Relaxed structures: P63/mmc Pt2B(0001) on Pn-3m Cu2O(111)

4 cells of Pt2B(0001) on 1 of Cu2O(111), with [2-1-10] along [10-1]; the film is strained by +2.6% and +2.6% in the plane and −2.1% along its normal. The learned potential PET-MAD placed the film on the substrate, for up to three pairs of terminations. DFT then relaxed up to 6 Å on each side of the interface, with the rest of the substrate held and the rest of the film rigid, and the same atoms of each slab alone.

The interface (12 B, 36 Cu, 18 O and 24 Pt atoms), relaxed in r2SCAN+rVV10:
90
Lattice="5.996 0 0 -2.998 5.1927 0 0 0 50.4" pbc="T T F"
O 3 1.224 7.651
Cu 1.522 0.423 8.306
Cu 4.491 0.457 8.321
Cu 2.971 2.905 8.316
Cu 0.072 2.359 8.542
O 2.999 4.689 8.806
O -0.015 3.45 10.093
Cu 3.003 4.962 10.643
Cu -0.007 5.174 10.671
Cu -1.495 2.601 10.758
Cu 1.473 2.615 10.773
O 2.986 1.71 11.28
O 0 0 12.477
Cu 0 1.731 13.089
Cu 2.998 1.731 13.089
Cu -1.499 4.327 13.089
Cu 1.499 4.327 13.089
O 0 3.462 13.701
O 2.998 1.731 14.925
Cu 1.499 0.865 15.537
Cu 4.497 0.865 15.537
Cu 0 3.462 15.537
Cu 2.998 3.462 15.537
O 0 0 16.149
O 0 3.462 17.373
Cu 0 0 17.985
Cu 2.998 0 17.985
Cu -1.499 2.596 17.985
Cu 1.499 2.596 17.985
O 2.998 1.731 18.597
O 0 0 19.82
Cu 0 1.731 20.433
Cu 2.998 1.731 20.433
Cu -1.499 4.327 20.433
Cu 1.499 4.327 20.433
O 0 3.462 21.044
O 2.998 1.731 22.268
Cu 1.499 0.865 22.88
Cu 4.497 0.865 22.88
Cu 0 3.462 22.88
Cu 2.998 3.462 22.88
O 0 0 23.435
O 0.012 3.455 24.724
Cu 3.013 0.017 25.311
Cu 1.533 2.577 25.308
Cu 4.49 2.576 25.311
Cu -2.98 5.186 25.25
O 3.011 1.724 25.999
O -2.957 5.175 27.053
Cu 0.034 1.643 27.791
Cu -1.518 4.342 27.787
Cu 1.597 4.351 27.791
Cu 3.048 1.71 27.95
O 0.042 3.444 28.052
Pt 1.59 0.869 29.991
Pt 4.505 0.867 29.994
Pt 3.046 3.39 29.991
Pt 0.048 3.439 30.098
B -2.951 5.172 31.324
B -1.472 2.568 31.414
B 1.565 2.564 31.404
B 0.043 5.192 31.412
Pt 1.527 0.831 32.705
Pt 4.567 0.831 32.711
Pt 0.056 3.436 32.716
Pt 3.047 3.464 32.705
Pt 0.003 0.001 35.04
Pt 3.001 0.001 35.04
Pt -1.496 2.597 35.04
Pt 1.502 2.597 35.04
B 1.503 0.866 36.393
B 4.501 0.866 36.393
B 0.004 3.462 36.393
B 3.002 3.462 36.393
Pt 0.003 0.001 37.746
Pt 3.001 0.001 37.746
Pt -1.496 2.597 37.746
Pt 1.502 2.597 37.746
Pt 1.505 0.869 40.062
Pt 4.503 0.869 40.062
Pt 0.006 3.465 40.062
Pt 3.004 3.465 40.062
B -1.491 2.595 41.49
B 1.507 2.595 41.49
B -2.99 5.191 41.49
B 0.008 5.191 41.49
Pt 1.504 0.86 42.771
Pt 4.502 0.86 42.771
Pt 0.005 3.457 42.771
Pt 3.003 3.457 42.771

The strained slab of P63/mmc Pt2B(0001) alone (12 B and 24 Pt atoms), relaxed in r2SCAN+rVV10:
36
Lattice="5.996 0 0 -2.998 5.1927 0 0 0 25.92" pbc="T T F"
Pt 1.578 0.82 6.553
Pt 4.578 0.822 6.553
Pt 0.081 3.419 6.553
Pt 3.078 3.416 6.553
B -1.427 2.555 7.857
B 1.571 2.555 7.857
B -2.926 5.151 7.857
B 0.072 5.152 7.856
Pt 1.568 0.824 9.292
Pt 4.564 0.821 9.292
Pt 0.067 3.417 9.292
Pt 3.066 3.42 9.293
Pt -1.446 2.568 11.607
Pt 1.552 2.568 11.607
Pt -2.945 5.165 11.607
Pt 0.053 5.165 11.607
B 1.552 0.837 12.961
B 4.55 0.837 12.961
B 0.053 3.433 12.961
B 3.051 3.433 12.961
Pt -1.446 2.568 14.314
Pt 1.552 2.568 14.314
Pt -2.945 5.164 14.314
Pt 0.053 5.164 14.314
Pt 1.555 0.84 16.63
Pt 4.553 0.84 16.63
Pt 0.056 3.436 16.63
Pt 3.054 3.436 16.63
B -1.442 2.566 18.058
B 1.556 2.566 18.058
B -2.941 5.163 18.058
B 0.057 5.163 18.058
Pt 1.554 0.832 19.339
Pt 4.551 0.832 19.339
Pt 0.055 3.428 19.339
Pt 3.053 3.428 19.339
